Relaxed structures: P63/mmc V2GaC(0001) on Pm-3m YPd3(111)

4 cells of V2GaC(0001) on 1 of YPd3(111), with [2-1-10] along [10-1]; the film is strained by −0.9% and −0.9% in the plane and +0.7% along its normal. The learned potential PET-MAD placed the film on the substrate, for up to three pairs of terminations. DFT then relaxed up to 6 Å on each side of the interface, with the rest of the substrate held and the rest of the film rigid, and the same atoms of each slab alone.

The interface (8 C, 8 Ga, 15 Pd, 16 V and 5 Y atoms), relaxed in r2SCAN+rVV10:
52
Lattice="5.7742 0 0 -2.8871 5.0006 0 0 0 35.84" pbc="T T F"
Y 0.001 3.341 6.644
Pd 1.441 0.837 6.754
Pd 4.325 0.841 6.753
Pd 2.886 3.338 6.753
Pd -1.433 2.512 9.034
Pd 1.431 2.51 9.034
Pd -0.003 4.99 9.035
Y 5.77 0.002 9.053
Pd 0 1.667 11.391
Y 2.887 1.667 11.391
Pd -1.443 4.167 11.391
Pd 1.444 4.167 11.391
Pd 1.466 0.846 13.739
Pd 4.304 0.845 13.74
Pd 2.884 3.303 13.739
Y -0.003 3.331 13.762
Y 2.885 4.996 15.882
Pd 1.471 2.477 16.25
Pd 2.884 0.029 16.251
Pd 4.296 2.477 16.252
V 2.878 1.655 18.399
V -0.008 1.676 18.477
V -1.432 4.144 18.475
V 1.416 4.144 18.475
C 1.43 0.82 19.532
C 4.323 0.821 19.532
C -0.009 3.322 19.548
C 2.877 3.327 19.532
V 4.311 2.486 20.65
V -0.012 4.999 20.65
V 1.44 2.485 20.65
V 2.874 4.991 20.66
Ga -0.014 1.661 22.758
Ga 2.874 1.657 22.762
Ga -1.455 4.156 22.756
Ga 1.427 4.155 22.758
V 1.431 2.489 24.846
V 4.318 2.489 24.846
V -0.012 4.99 24.846
V 2.875 4.99 24.846
C 1.431 0.823 25.96
C 4.318 0.823 25.96
C -0.013 3.323 25.96
C 2.874 3.323 25.96
V -0.011 1.655 27.071
V 2.876 1.655 27.071
V -1.455 4.156 27.071
V 1.432 4.156 27.071
Ga 1.432 2.493 29.168
Ga 4.319 2.493 29.168
Ga -0.012 4.993 29.168
Ga 2.876 4.993 29.168

The strained slab of P63/mmc V2GaC(0001) alone (8 C, 8 Ga and 16 V atoms), relaxed in r2SCAN+rVV10:
32
Lattice="5.7742 0 0 -2.8871 5.0006 0 0 0 24" pbc="T T F"
V -0.013 1.648 6.663
V 2.874 1.648 6.663
V -1.456 4.149 6.663
V 1.431 4.149 6.663
C 1.428 0.816 7.701
C 4.315 0.816 7.701
C -0.015 3.316 7.701
C 2.872 3.316 7.701
V 1.425 2.485 8.838
V 4.312 2.485 8.838
V -0.018 4.985 8.838
V 2.869 4.985 8.838
Ga -0.015 1.65 10.945
Ga 2.872 1.65 10.945
Ga -1.459 4.15 10.945
Ga 1.428 4.15 10.945
V 1.431 2.481 13.031
V 4.318 2.481 13.031
V -0.013 4.981 13.031
V 2.875 4.981 13.031
C 1.43 0.815 14.146
C 4.317 0.815 14.146
C -0.013 3.315 14.146
C 2.874 3.315 14.146
V -0.012 1.647 15.257
V 2.876 1.647 15.257
V -1.455 4.148 15.257
V 1.432 4.148 15.257
Ga 1.432 2.484 17.353
Ga 4.319 2.484 17.353
Ga -0.012 4.985 17.353
Ga 2.875 4.985 17.353

The interface (8 C, 8 Ga, 15 Pd, 16 V and 5 Y atoms), relaxed in r2SCAN+rVV10:
52
Lattice="5.7742 0 0 -2.8871 5.0006 0 0 0 35.84" pbc="T T F"
Y 0.001 3.341 6.741
Pd 4.325 0.841 6.85
Pd 2.886 3.338 6.85
Pd 1.441 0.837 6.85
Y 5.77 0.002 9.15
Pd -1.433 2.512 9.13
Pd 1.431 2.51 9.131
Pd -0.003 4.99 9.131
Pd 0 1.667 11.487
Y 2.887 1.667 11.487
Pd -1.443 4.167 11.487
Pd 1.444 4.167 11.487
Pd 1.468 0.849 13.836
Pd 4.303 0.848 13.835
Pd 2.885 3.303 13.836
Y -0.002 3.334 13.855
Y 2.888 4.998 15.938
Pd 2.889 0.019 16.346
Pd 1.467 2.484 16.345
Pd 4.312 2.484 16.346
Ga -0.005 1.72 18.405
Ga 2.888 1.662 18.374
Ga -1.406 4.141 18.402
Ga 1.393 4.14 18.405
V -1.442 2.499 20.499
V 1.444 2.495 20.497
V -0.003 4.993 20.499
V 2.886 4.997 20.465
C 1.437 0.827 21.597
C 4.333 0.827 21.594
C -0.001 3.329 21.607
C 2.885 3.336 21.597
V -0.002 1.662 22.717
V 2.886 1.663 22.718
V -1.448 4.165 22.717
V 1.443 4.164 22.717
Ga 1.443 2.495 24.806
Ga 4.33 2.495 24.806
Ga 0 4.995 24.806
Ga 2.887 4.995 24.806
V 0.001 1.661 26.912
V 2.888 1.661 26.912
V -1.442 4.162 26.912
V 1.445 4.162 26.912
C 1.444 0.829 28.026
C 4.331 0.829 28.026
C 0 3.329 28.026
C 2.887 3.329 28.026
V 1.442 2.494 29.082
V 4.329 2.494 29.082
V -0.002 4.994 29.082
V 2.885 4.994 29.082

The strained slab of P63/mmc V2GaC(0001) alone (8 C, 8 Ga and 16 V atoms), relaxed in r2SCAN+rVV10:
32
Lattice="5.7742 0 0 -2.8871 5.0006 0 0 0 24" pbc="T T F"
Ga -0.007 1.663 6.652
Ga 2.88 1.663 6.652
Ga -1.451 4.163 6.652
Ga 1.437 4.163 6.652
V 1.447 2.489 8.761
V 4.334 2.489 8.761
V 0.003 4.989 8.761
V 2.89 4.989 8.761
C 1.444 0.823 9.874
C 4.332 0.823 9.874
C 0.001 3.324 9.874
C 2.888 3.324 9.874
V 0 1.657 10.986
V 2.887 1.657 10.986
V -1.444 4.157 10.986
V 1.443 4.157 10.986
Ga 1.444 2.489 13.073
Ga 4.331 2.489 13.073
Ga 0 4.989 13.073
Ga 2.887 4.989 13.073
V 0.001 1.655 15.18
V 2.889 1.655 15.18
V -1.442 4.155 15.18
V 1.445 4.155 15.18
C 1.444 0.823 16.293
C 4.331 0.823 16.293
C 0 3.323 16.293
C 2.888 3.323 16.293
V 1.442 2.488 17.35
V 4.329 2.488 17.35
V -0.002 4.988 17.35
V 2.885 4.988 17.35
